Relaxed structures from a DFT study of an adlayer of OH on Mo(111)

They can include metastable forms and reference structures, such as a clean host or a free molecule. Learned potentials proposed many of the starting structures, and made any amorphous part.

A slab (H7Mo84O7), relaxed in rev-vdW-DF2 with the first 42 atoms held:
98
Lattice="11.7814 0 0 -5.8907 10.203 0 0 0 25" pbc="T T F"
Mo 9.257 0.486 6
Mo 1.683 1.943 6
Mo 5.891 3.401 6
Mo -1.683 4.859 6
Mo 2.525 6.316 6
Mo 6.732 7.774 6
Mo -0.841 9.231 6
Mo 6.732 0.972 6.909
Mo -0.841 2.429 6.909
Mo 3.366 3.887 6.909
Mo 7.574 5.344 6.909
Mo 0 6.802 6.909
Mo 4.208 8.26 6.909
Mo -3.366 9.717 6.909
Mo 0 0 7.818
Mo 4.208 1.458 7.818
Mo 8.415 2.915 7.818
Mo 0.842 4.373 7.818
Mo 5.049 5.83 7.818
Mo -2.525 7.288 7.818
Mo 1.683 8.745 7.818
Mo 9.257 0.486 8.727
Mo 1.683 1.943 8.727
Mo 5.891 3.401 8.727
Mo -1.683 4.859 8.727
Mo 2.525 6.316 8.727
Mo 6.732 7.774 8.727
Mo -0.841 9.231 8.727
Mo 6.732 0.972 9.636
Mo -0.841 2.429 9.636
Mo 3.366 3.887 9.636
Mo 7.574 5.344 9.636
Mo 0 6.802 9.636
Mo 4.208 8.26 9.636
Mo -3.366 9.717 9.636
Mo 0 0 10.545
Mo 4.208 1.458 10.545
Mo 8.415 2.915 10.545
Mo 0.842 4.373 10.545
Mo 5.049 5.83 10.545
Mo -2.525 7.288 10.545
Mo 1.683 8.745 10.545
Mo 5.892 3.4 11.45
Mo 9.265 0.487 11.479
Mo 1.675 1.93 11.468
Mo -1.699 4.861 11.462
Mo 2.537 6.318 11.464
Mo 6.731 7.783 11.475
Mo -0.844 9.238 11.469
Mo 6.741 0.947 12.343
Mo 3.342 3.884 12.319
Mo 7.593 5.36 12.35
Mo -0.856 2.438 12.385
Mo -0.005 6.797 12.389
Mo 4.238 8.244 12.393
Mo -3.38 9.738 12.394
Mo 0.813 4.359 13.246
Mo 4.197 1.459 13.331
Mo 8.413 2.915 13.345
Mo 5.052 5.818 13.337
Mo -2.531 7.322 13.311
Mo 1.711 8.724 13.308
Mo 11.774 0.009 13.357
Mo 5.888 3.392 14.055
Mo 9.266 0.483 14.205
Mo 1.648 1.942 14.228
Mo -1.672 4.843 14.243
Mo 2.508 6.289 14.203
Mo 6.723 7.775 14.248
Mo -0.862 9.246 14.201
Mo 6.733 0.887 15.009
Mo 3.3 3.894 14.983
Mo 7.619 5.389 15.022
Mo -0.007 6.799 15.024
Mo 4.24 8.186 15.124
Mo -3.364 9.769 15.139
Mo -0.886 2.463 15.157
Mo 11.736 0.02 15.833
Mo 4.35 1.665 15.832
Mo 8.141 2.971 15.834
Mo 5.111 5.571 15.84
Mo -2.48 7.345 15.802
Mo 1.693 8.7 15.79
Mo 0.831 4.387 15.884
O 6.408 1.802 16.918
O 4.06 3.69 16.949
O 6.951 4.691 16.939
O 3.328 8.543 17.106
O -2.938 8.924 17.117
O -0.554 1.57 17.164
H 3.275 3.787 17.54
H 6.575 1.222 17.685
H 10.402 1.4 17.657
O 1.173 3.924 17.742
H 7.339 5.14 17.714
H 3.35 7.759 17.687
H -3.719 8.818 17.692
H 0.801 3.046 17.977

A slab (H7Mo84O7), relaxed in rev-vdW-DF2 with the first 42 atoms held:
98
Lattice="11.7814 0 0 -5.8907 10.203 0 0 0 25" pbc="T T F"
Mo 9.257 0.486 6
Mo 1.683 1.943 6
Mo 5.891 3.401 6
Mo -1.683 4.859 6
Mo 2.525 6.316 6
Mo 6.732 7.774 6
Mo -0.841 9.231 6
Mo 6.732 0.972 6.909
Mo -0.841 2.429 6.909
Mo 3.366 3.887 6.909
Mo 7.574 5.344 6.909
Mo 0 6.802 6.909
Mo 4.208 8.26 6.909
Mo -3.366 9.717 6.909
Mo 0 0 7.818
Mo 4.208 1.458 7.818
Mo 8.415 2.915 7.818
Mo 0.842 4.373 7.818
Mo 5.049 5.83 7.818
Mo -2.525 7.288 7.818
Mo 1.683 8.745 7.818
Mo 9.257 0.486 8.727
Mo 1.683 1.943 8.727
Mo 5.891 3.401 8.727
Mo -1.683 4.859 8.727
Mo 2.525 6.316 8.727
Mo 6.732 7.774 8.727
Mo -0.841 9.231 8.727
Mo 6.732 0.972 9.636
Mo -0.841 2.429 9.636
Mo 3.366 3.887 9.636
Mo 7.574 5.344 9.636
Mo 0 6.802 9.636
Mo 4.208 8.26 9.636
Mo -3.366 9.717 9.636
Mo 0 0 10.545
Mo 4.208 1.458 10.545
Mo 8.415 2.915 10.545
Mo 0.842 4.373 10.545
Mo 5.049 5.83 10.545
Mo -2.525 7.288 10.545
Mo 1.683 8.745 10.545
Mo 5.892 3.401 11.447
Mo 9.263 0.484 11.479
Mo 1.675 1.933 11.471
Mo -1.694 4.861 11.463
Mo 2.534 6.319 11.464
Mo 6.732 7.781 11.47
Mo -0.836 9.236 11.472
Mo 6.744 0.947 12.345
Mo 3.342 3.888 12.319
Mo 7.593 5.36 12.344
Mo -0.855 2.443 12.385
Mo 0.016 6.797 12.371
Mo 4.231 8.243 12.39
Mo -3.372 9.719 12.415
Mo 11.762 0.009 13.346
Mo 4.207 1.467 13.332
Mo 8.416 2.915 13.342
Mo 0.815 4.373 13.258
Mo 5.05 5.819 13.331
Mo -2.505 7.298 13.31
Mo 1.703 8.717 13.319
Mo 5.897 3.397 14.053
Mo 9.255 0.483 14.209
Mo 1.644 1.958 14.214
Mo -1.665 4.85 14.234
Mo 2.496 6.295 14.225
Mo 6.709 7.762 14.236
Mo -0.849 9.235 14.21
Mo 6.729 0.898 15.016
Mo 3.303 3.889 14.982
Mo 7.601 5.394 15.01
Mo 0.004 6.796 15.11
Mo 4.249 8.195 15.122
Mo -3.368 9.744 15.063
Mo -0.883 2.454 15.154
Mo 0.026 0 15.823
Mo 4.344 1.646 15.827
Mo 8.148 2.973 15.833
Mo 5.113 5.568 15.835
Mo -2.514 7.362 15.796
Mo 1.749 8.73 15.806
Mo 0.852 4.355 15.897
O 6.439 1.819 16.927
O 4.069 3.663 16.943
O 6.968 4.7 16.934
O -0.52 1.552 17.146
O -0.933 6.995 17.1
O 3.382 8.574 17.12
H 3.285 3.752 17.538
H 10.437 1.368 17.635
H 6.635 1.248 17.693
O 1.202 3.877 17.746
H 7.36 5.171 17.694
H -0.637 7.743 17.652
H 3.417 7.805 17.719
H 0.834 2.998 17.982

A slab (H9Mo84O9), relaxed in rev-vdW-DF2 with the first 42 atoms held:
102
Lattice="11.7814 0 0 -5.8907 10.203 0 0 0 25" pbc="T T F"
Mo 9.257 0.486 6
Mo 1.683 1.943 6
Mo 5.891 3.401 6
Mo -1.683 4.859 6
Mo 2.525 6.316 6
Mo 6.732 7.774 6
Mo -0.841 9.231 6
Mo 6.732 0.972 6.909
Mo -0.841 2.429 6.909
Mo 3.366 3.887 6.909
Mo 7.574 5.344 6.909
Mo 0 6.802 6.909
Mo 4.208 8.26 6.909
Mo -3.366 9.717 6.909
Mo 0 0 7.818
Mo 4.208 1.458 7.818
Mo 8.415 2.915 7.818
Mo 0.842 4.373 7.818
Mo 5.049 5.83 7.818
Mo -2.525 7.288 7.818
Mo 1.683 8.745 7.818
Mo 9.257 0.486 8.727
Mo 1.683 1.943 8.727
Mo 5.891 3.401 8.727
Mo -1.683 4.859 8.727
Mo 2.525 6.316 8.727
Mo 6.732 7.774 8.727
Mo -0.841 9.231 8.727
Mo 6.732 0.972 9.636
Mo -0.841 2.429 9.636
Mo 3.366 3.887 9.636
Mo 7.574 5.344 9.636
Mo 0 6.802 9.636
Mo 4.208 8.26 9.636
Mo -3.366 9.717 9.636
Mo 0 0 10.545
Mo 4.208 1.458 10.545
Mo 8.415 2.915 10.545
Mo 0.842 4.373 10.545
Mo 5.049 5.83 10.545
Mo -2.525 7.288 10.545
Mo 1.683 8.745 10.545
Mo 9.266 0.49 11.471
Mo 1.674 1.929 11.464
Mo 5.892 3.402 11.451
Mo -1.699 4.863 11.465
Mo 2.536 6.31 11.456
Mo 6.729 7.779 11.475
Mo -0.849 9.233 11.462
Mo 6.745 0.953 12.319
Mo 3.342 3.885 12.323
Mo -0.848 2.436 12.379
Mo 7.594 5.365 12.357
Mo 0.01 6.787 12.356
Mo 4.204 8.236 12.379
Mo -3.384 9.732 12.385
Mo 11.761 0.003 13.34
Mo 4.199 1.448 13.33
Mo 8.42 2.918 13.345
Mo 0.816 4.376 13.256
Mo 5.045 5.823 13.342
Mo -2.51 7.318 13.319
Mo 1.696 8.707 13.259
Mo 5.891 3.398 14.051
Mo 9.257 0.455 14.193
Mo 1.649 1.956 14.214
Mo -1.665 4.846 14.226
Mo 2.495 6.312 14.238
Mo 6.717 7.777 14.216
Mo -0.828 9.223 14.168
Mo 6.747 0.902 14.975
Mo 3.316 3.871 14.984
Mo 7.63 5.421 15.033
Mo -0.001 6.787 15.116
Mo 4.208 8.203 15.14
Mo -3.395 9.759 15.127
Mo -0.869 2.438 15.157
Mo 11.717 0.011 15.842
Mo 4.364 1.638 15.823
Mo 8.124 2.95 15.826
Mo 5.103 5.559 15.838
Mo -2.484 7.368 15.841
Mo 0.847 4.356 15.889
Mo 1.692 8.767 15.871
O 6.396 1.653 16.923
O 4.086 3.683 16.948
O 6.964 4.627 16.913
O -0.846 6.965 17.08
O 4.659 8.945 17.142
O -2.879 9.072 17.102
O -0.569 1.595 17.164
H 6.593 0.898 17.53
H 3.317 3.77 17.558
H -0.473 7.701 17.611
H 5.163 8.275 17.642
H 10.408 1.374 17.671
O 1.146 3.85 17.729
H 7.343 5.033 17.715
H -3.61 9.032 17.745
O 1.196 9.147 17.758
H 0.749 2.976 17.946
H 1.892 8.961 18.415

A slab (H9Mo84O9), relaxed in rev-vdW-DF2 with the first 42 atoms held:
102
Lattice="11.7814 0 0 -5.8907 10.203 0 0 0 25" pbc="T T F"
Mo 9.257 0.486 6
Mo 1.683 1.943 6
Mo 5.891 3.401 6
Mo -1.683 4.859 6
Mo 2.525 6.316 6
Mo 6.732 7.774 6
Mo -0.841 9.231 6
Mo 6.732 0.972 6.909
Mo -0.841 2.429 6.909
Mo 3.366 3.887 6.909
Mo 7.574 5.344 6.909
Mo 0 6.802 6.909
Mo 4.208 8.26 6.909
Mo -3.366 9.717 6.909
Mo 0 0 7.818
Mo 4.208 1.458 7.818
Mo 8.415 2.915 7.818
Mo 0.842 4.373 7.818
Mo 5.049 5.83 7.818
Mo -2.525 7.288 7.818
Mo 1.683 8.745 7.818
Mo 9.257 0.486 8.727
Mo 1.683 1.943 8.727
Mo 5.891 3.401 8.727
Mo -1.683 4.859 8.727
Mo 2.525 6.316 8.727
Mo 6.732 7.774 8.727
Mo -0.841 9.231 8.727
Mo 6.732 0.972 9.636
Mo -0.841 2.429 9.636
Mo 3.366 3.887 9.636
Mo 7.574 5.344 9.636
Mo 0 6.802 9.636
Mo 4.208 8.26 9.636
Mo -3.366 9.717 9.636
Mo 0 0 10.545
Mo 4.208 1.458 10.545
Mo 8.415 2.915 10.545
Mo 0.842 4.373 10.545
Mo 5.049 5.83 10.545
Mo -2.525 7.288 10.545
Mo 1.683 8.745 10.545
Mo 9.248 0.49 11.463
Mo 1.692 1.944 11.472
Mo 5.883 3.387 11.464
Mo -1.683 4.859 11.453
Mo 2.509 6.317 11.461
Mo 6.742 7.769 11.456
Mo -0.845 9.239 11.475
Mo -0.83 2.408 12.325
Mo 7.549 5.349 12.325
Mo 0.02 6.819 12.349
Mo 6.718 0.99 12.387
Mo 3.36 3.888 12.37
Mo 4.215 8.245 12.355
Mo -3.371 9.696 12.382
Mo 4.192 1.46 13.345
Mo 8.407 2.912 13.336
Mo 0.845 4.368 13.343
Mo 5.019 5.83 13.254
Mo -2.531 7.285 13.336
Mo 1.697 8.774 13.312
Mo 5.899 10.164 13.261
Mo -1.683 4.861 14.054
Mo 9.261 0.479 14.181
Mo 1.683 1.904 14.198
Mo 5.859 3.422 14.211
Mo 2.542 6.291 14.217
Mo 6.703 7.784 14.233
Mo -0.858 9.233 14.198
Mo -0.827 2.354 14.985
Mo 7.514 5.352 14.987
Mo 0.055 6.867 15.018
Mo 6.712 1.02 15.133
Mo 4.198 8.224 15.113
Mo 3.331 3.877 15.151
Mo -3.363 9.664 15.156
Mo 8.578 3.129 15.829
Mo 0.567 4.404 15.826
Mo -2.467 7.046 15.832
Mo 1.711 8.804 15.831
Mo 11.76 0.01 15.873
Mo 4.178 1.468 15.852
Mo 5.045 5.833 15.882
O -1.153 3.149 16.929
O 8.294 5.14 16.949
O -0.616 6.131 16.912
O 3.122 0.149 17.118
O 6.935 0.158 17.105
O 3.546 3.084 17.124
O 3.351 8.391 17.103
H -0.948 2.437 17.576
H 4.223 3.599 17.616
H 7.532 5.232 17.566
H 3.79 9.131 17.578
H 2.469 0.621 17.67
H 7.58 0.572 17.707
H -0.242 6.576 17.697
O 11.27 0.264 17.791
O 5.4 5.4 17.784
H 5.007 6.004 18.441
H 5.91 10.084 18.512

A slab (H9Mo84O9), relaxed in rev-vdW-DF2 with the first 42 atoms held:
102
Lattice="11.7814 0 0 -5.8907 10.203 0 0 0 25" pbc="T T F"
Mo 9.257 0.486 6
Mo 1.683 1.943 6
Mo 5.891 3.401 6
Mo -1.683 4.859 6
Mo 2.525 6.316 6
Mo 6.732 7.774 6
Mo -0.841 9.231 6
Mo 6.732 0.972 6.909
Mo -0.841 2.429 6.909
Mo 3.366 3.887 6.909
Mo 7.574 5.344 6.909
Mo 0 6.802 6.909
Mo 4.208 8.26 6.909
Mo -3.366 9.717 6.909
Mo 0 0 7.818
Mo 4.208 1.458 7.818
Mo 8.415 2.915 7.818
Mo 0.842 4.373 7.818
Mo 5.049 5.83 7.818
Mo -2.525 7.288 7.818
Mo 1.683 8.745 7.818
Mo 9.257 0.486 8.727
Mo 1.683 1.943 8.727
Mo 5.891 3.401 8.727
Mo -1.683 4.859 8.727
Mo 2.525 6.316 8.727
Mo 6.732 7.774 8.727
Mo -0.841 9.231 8.727
Mo 6.732 0.972 9.636
Mo -0.841 2.429 9.636
Mo 3.366 3.887 9.636
Mo 7.574 5.344 9.636
Mo 0 6.802 9.636
Mo 4.208 8.26 9.636
Mo -3.366 9.717 9.636
Mo 0 0 10.545
Mo 4.208 1.458 10.545
Mo 8.415 2.915 10.545
Mo 0.842 4.373 10.545
Mo 5.049 5.83 10.545
Mo -2.525 7.288 10.545
Mo 1.683 8.745 10.545
Mo 9.246 0.486 11.462
Mo 1.682 1.949 11.468
Mo 5.889 3.393 11.465
Mo -1.683 4.856 11.474
Mo 2.519 6.315 11.464
Mo 6.738 7.772 11.455
Mo -0.844 9.231 11.467
Mo 6.72 0.979 12.364
Mo -0.855 2.411 12.35
Mo 3.363 3.896 12.367
Mo 7.564 5.359 12.355
Mo 0.028 6.799 12.366
Mo 4.217 8.247 12.36
Mo -3.38 9.696 12.352
Mo 4.187 1.46 13.313
Mo 8.402 2.915 13.324
Mo 0.839 4.366 13.329
Mo 5.049 5.839 13.273
Mo -2.528 7.28 13.318
Mo 1.688 8.746 13.313
Mo 5.879 10.183 13.273
Mo -1.687 4.858 14.149
Mo 9.27 0.466 14.177
Mo 1.662 1.921 14.162
Mo 5.875 3.42 14.19
Mo 2.555 6.309 14.224
Mo 6.683 7.771 14.234
Mo -0.852 9.22 14.16
Mo 6.678 0.976 15.078
Mo -0.868 2.384 15.07
Mo 3.368 3.886 15.112
Mo 7.569 5.36 15.083
Mo 0.045 6.822 15.086
Mo 4.196 8.26 15.128
Mo -3.38 9.69 15.077
Mo 4.129 1.44 15.818
Mo 8.404 2.945 15.808
Mo 0.78 4.359 15.799
Mo -2.513 7.277 15.805
Mo 1.699 8.802 15.82
Mo 0.001 0.008 15.871
Mo 5.061 5.807 15.89
O -0.366 3.119 17.031
O 7.911 4.551 17.041
O -0.901 6.763 17.041
O 3.177 0.009 17.06
O 7.207 0.325 17.08
O 3.573 3.014 17.149
O 3.325 8.452 17.108
H 7.062 4.609 17.549
H 2.374 0.262 17.579
H -0.018 2.365 17.567
H 3.513 9.252 17.636
H 6.45 0.3 17.695
H 2.763 2.838 17.664
O 5.236 5.149 17.702
H -0.588 7.359 17.745
O 0.485 0.528 17.763
H 4.72 4.319 17.856
H 0.165 0.009 18.522

A slab (H9Mo84O9), relaxed in rev-vdW-DF2 with the first 42 atoms held:
102
Lattice="11.7814 0 0 -5.8907 10.203 0 0 0 25" pbc="T T F"
Mo 9.257 0.486 6
Mo 1.683 1.943 6
Mo 5.891 3.401 6
Mo -1.683 4.859 6
Mo 2.525 6.316 6
Mo 6.732 7.774 6
Mo -0.841 9.231 6
Mo 6.732 0.972 6.909
Mo -0.841 2.429 6.909
Mo 3.366 3.887 6.909
Mo 7.574 5.344 6.909
Mo 0 6.802 6.909
Mo 4.208 8.26 6.909
Mo -3.366 9.717 6.909
Mo 0 0 7.818
Mo 4.208 1.458 7.818
Mo 8.415 2.915 7.818
Mo 0.842 4.373 7.818
Mo 5.049 5.83 7.818
Mo -2.525 7.288 7.818
Mo 1.683 8.745 7.818
Mo 9.257 0.486 8.727
Mo 1.683 1.943 8.727
Mo 5.891 3.401 8.727
Mo -1.683 4.859 8.727
Mo 2.525 6.316 8.727
Mo 6.732 7.774 8.727
Mo -0.841 9.231 8.727
Mo 6.732 0.972 9.636
Mo -0.841 2.429 9.636
Mo 3.366 3.887 9.636
Mo 7.574 5.344 9.636
Mo 0 6.802 9.636
Mo 4.208 8.26 9.636
Mo -3.366 9.717 9.636
Mo 0 0 10.545
Mo 4.208 1.458 10.545
Mo 8.415 2.915 10.545
Mo 0.842 4.373 10.545
Mo 5.049 5.83 10.545
Mo -2.525 7.288 10.545
Mo 1.683 8.745 10.545
Mo 9.243 0.487 11.463
Mo 1.682 1.947 11.466
Mo 5.89 3.393 11.463
Mo -1.684 4.856 11.477
Mo 2.517 6.317 11.461
Mo 6.741 7.772 11.455
Mo -0.844 9.231 11.469
Mo -0.857 2.411 12.35
Mo 3.363 3.897 12.348
Mo 6.718 0.979 12.369
Mo 7.566 5.361 12.358
Mo 0.026 6.797 12.371
Mo 4.218 8.248 12.359
Mo -3.378 9.694 12.354
Mo 4.186 1.461 13.318
Mo 8.401 2.915 13.328
Mo 0.837 4.362 13.327
Mo 5.049 5.843 13.268
Mo -2.524 7.279 13.322
Mo 1.687 8.746 13.318
Mo 5.877 10.182 13.267
Mo 9.267 0.467 14.181
Mo 1.655 1.913 14.151
Mo 5.874 3.425 14.184
Mo -1.684 4.857 14.16
Mo 2.55 6.31 14.21
Mo 6.69 7.776 14.231
Mo -0.853 9.222 14.169
Mo 6.669 0.979 15.089
Mo -0.867 2.381 15.075
Mo 3.372 3.898 15.073
Mo 7.558 5.365 15.088
Mo 0.049 6.804 15.096
Mo 4.203 8.245 15.126
Mo -3.376 9.694 15.085
Mo 4.117 1.476 15.825
Mo 8.399 2.947 15.809
Mo 0.818 4.324 15.807
Mo -2.511 7.277 15.809
Mo 1.702 8.791 15.818
Mo -0.001 0.005 15.872
Mo 5.043 5.829 15.883
O -0.353 3.104 17.03
O 3.169 0.049 17.063
O 7.204 0.305 17.084
O 3.396 3.089 17.054
O 7.9 4.546 17.05
O -0.9 6.799 17.055
O 3.325 8.399 17.124
H 2.387 0.339 17.591
H 0.02 2.381 17.588
H 4.035 3.633 17.575
H 7.07 4.592 17.583
H 3.527 9.213 17.626
H 6.443 0.276 17.695
H -0.593 7.429 17.731
O 0.411 0.446 17.776
O 5.219 5.181 17.767
H 4.927 5.782 18.476
H -5.737 10.098 18.535

A slab (H11Mo84O11), relaxed in rev-vdW-DF2 with the first 42 atoms held:
106
Lattice="11.7814 0 0 -5.8907 10.203 0 0 0 25" pbc="T T F"
Mo 9.257 0.486 6
Mo 1.683 1.943 6
Mo 5.891 3.401 6
Mo -1.683 4.859 6
Mo 2.525 6.316 6
Mo 6.732 7.774 6
Mo -0.841 9.231 6
Mo 6.732 0.972 6.909
Mo -0.841 2.429 6.909
Mo 3.366 3.887 6.909
Mo 7.574 5.344 6.909
Mo 0 6.802 6.909
Mo 4.208 8.26 6.909
Mo -3.366 9.717 6.909
Mo 0 0 7.818
Mo 4.208 1.458 7.818
Mo 8.415 2.915 7.818
Mo 0.842 4.373 7.818
Mo 5.049 5.83 7.818
Mo -2.525 7.288 7.818
Mo 1.683 8.745 7.818
Mo 9.257 0.486 8.727
Mo 1.683 1.943 8.727
Mo 5.891 3.401 8.727
Mo -1.683 4.859 8.727
Mo 2.525 6.316 8.727
Mo 6.732 7.774 8.727
Mo -0.841 9.231 8.727
Mo 6.732 0.972 9.636
Mo -0.841 2.429 9.636
Mo 3.366 3.887 9.636
Mo 7.574 5.344 9.636
Mo 0 6.802 9.636
Mo 4.208 8.26 9.636
Mo -3.366 9.717 9.636
Mo 0 0 10.545
Mo 4.208 1.458 10.545
Mo 8.415 2.915 10.545
Mo 0.842 4.373 10.545
Mo 5.049 5.83 10.545
Mo -2.525 7.288 10.545
Mo 1.683 8.745 10.545
Mo 9.253 0.487 11.463
Mo 1.677 1.941 11.47
Mo 5.888 3.389 11.467
Mo -1.687 4.846 11.462
Mo 2.516 6.306 11.456
Mo 6.721 7.779 11.454
Mo -0.854 9.24 11.452
Mo 7.568 5.354 12.342
Mo -0.001 6.807 12.339
Mo 4.196 8.243 12.341
Mo 6.717 0.955 12.355
Mo -0.856 2.409 12.36
Mo 3.353 3.896 12.366
Mo -3.381 9.703 12.359
Mo 4.198 1.448 13.32
Mo 8.404 2.903 13.326
Mo 0.824 4.368 13.315
Mo 5.049 5.829 13.26
Mo -2.541 7.292 13.251
Mo 1.658 8.734 13.258
Mo 5.877 10.184 13.308
Mo 9.249 0.437 14.184
Mo 1.666 1.925 14.157
Mo 5.871 3.426 14.163
Mo -1.7 4.881 14.155
Mo 2.542 6.334 14.199
Mo 6.723 7.767 14.214
Mo -0.845 9.185 14.183
Mo 6.716 0.942 15.082
Mo -0.865 2.401 15.102
Mo 3.353 3.891 15.103
Mo 7.602 5.354 15.091
Mo 0.002 6.804 15.079
Mo 4.161 8.23 15.073
Mo -3.377 9.718 15.121
Mo 4.179 1.447 15.817
Mo 8.327 2.909 15.83
Mo 0.75 4.394 15.812
Mo 5.018 5.813 15.863
Mo -2.577 7.269 15.868
Mo 1.621 8.716 15.878
Mo 5.839 10.173 15.925
O 7.088 1.658 17.047
O -0.392 3.113 17.025
O 7.869 4.553 17.049
O 4.744 8.752 17.026
O 3.109 0.134 17.116
O 3.567 3.024 17.107
O 0.378 6.072 17.062
H 0.03 2.311 17.488
H 7.014 4.57 17.545
H 7.468 0.927 17.592
H 2.772 2.802 17.628
H -0.411 6.098 17.642
H 3.992 9.036 17.598
H -2.356 9.594 17.598
O 0.524 0.766 17.665
O 5.152 5.173 17.674
H 1.501 0.634 17.755
H 4.681 4.318 17.839
O -2.286 7.49 17.79
O 2.012 9.22 17.754
H -2.907 7.065 18.411
H 1.641 8.672 18.471

A slab (H11Mo84O11), relaxed in rev-vdW-DF2 with the first 42 atoms held:
106
Lattice="11.7814 0 0 -5.8907 10.203 0 0 0 25" pbc="T T F"
Mo 9.257 0.486 6
Mo 1.683 1.943 6
Mo 5.891 3.401 6
Mo -1.683 4.859 6
Mo 2.525 6.316 6
Mo 6.732 7.774 6
Mo -0.841 9.231 6
Mo 6.732 0.972 6.909
Mo -0.841 2.429 6.909
Mo 3.366 3.887 6.909
Mo 7.574 5.344 6.909
Mo 0 6.802 6.909
Mo 4.208 8.26 6.909
Mo -3.366 9.717 6.909
Mo 0 0 7.818
Mo 4.208 1.458 7.818
Mo 8.415 2.915 7.818
Mo 0.842 4.373 7.818
Mo 5.049 5.83 7.818
Mo -2.525 7.288 7.818
Mo 1.683 8.745 7.818
Mo 9.257 0.486 8.727
Mo 1.683 1.943 8.727
Mo 5.891 3.401 8.727
Mo -1.683 4.859 8.727
Mo 2.525 6.316 8.727
Mo 6.732 7.774 8.727
Mo -0.841 9.231 8.727
Mo 6.732 0.972 9.636
Mo -0.841 2.429 9.636
Mo 3.366 3.887 9.636
Mo 7.574 5.344 9.636
Mo 0 6.802 9.636
Mo 4.208 8.26 9.636
Mo -3.366 9.717 9.636
Mo 0 0 10.545
Mo 4.208 1.458 10.545
Mo 8.415 2.915 10.545
Mo 0.842 4.373 10.545
Mo 5.049 5.83 10.545
Mo -2.525 7.288 10.545
Mo 1.683 8.745 10.545
Mo 9.249 0.486 11.466
Mo 1.68 1.943 11.453
Mo 5.901 3.403 11.455
Mo -1.687 4.858 11.469
Mo 2.517 6.315 11.461
Mo 6.742 7.771 11.457
Mo -0.839 9.226 11.461
Mo 3.379 3.873 12.343
Mo 0.01 6.79 12.348
Mo 4.219 8.246 12.347
Mo -3.378 9.722 12.345
Mo 6.736 0.99 12.351
Mo -0.829 2.419 12.353
Mo 7.571 5.351 12.367
Mo 4.201 1.466 13.261
Mo 8.412 2.913 13.324
Mo 0.846 4.341 13.306
Mo 5.054 5.828 13.259
Mo -2.529 7.292 13.323
Mo 1.68 8.742 13.319
Mo 5.889 10.188 13.265
Mo -0.866 9.28 14.13
Mo 9.277 0.455 14.165
Mo 1.673 1.915 14.207
Mo 5.857 3.419 14.213
Mo -1.683 4.845 14.158
Mo 2.533 6.27 14.176
Mo 6.7 7.755 14.211
Mo 0.022 6.768 15.034
Mo 6.72 0.981 15.085
Mo -0.855 2.387 15.104
Mo 3.367 3.861 15.088
Mo 7.592 5.359 15.113
Mo 4.157 8.219 15.112
Mo -3.371 9.711 15.088
Mo 8.446 2.953 15.831
Mo -2.411 7.375 15.826
Mo 1.653 8.772 15.823
Mo 4.205 1.483 15.867
Mo 0.843 4.364 15.888
Mo 5.044 5.83 15.868
Mo 5.887 10.162 15.867
O 7.112 0.278 17.035
O -0.508 7.464 16.978
O -3.141 8.914 17.044
O 10.074 2.48 17.082
O 2.556 3.905 17.057
O 8.101 4.678 17.083
O 3.318 8.35 17.092
H -1.097 5.013 17.395
H 6.291 0.299 17.581
H -1.238 3.198 17.583
H 2.994 4.607 17.594
O -0.197 4.689 17.611
H -0.293 6.76 17.632
H 3.748 9.111 17.556
H -2.51 9.448 17.582
O 11.145 0.116 17.669
O 4.432 0.892 17.744
O 4.495 5.963 17.702
H 10.624 0.957 17.79
H 7.399 4.687 17.76
H 3.995 6.807 17.865
H 4.108 1.471 18.459
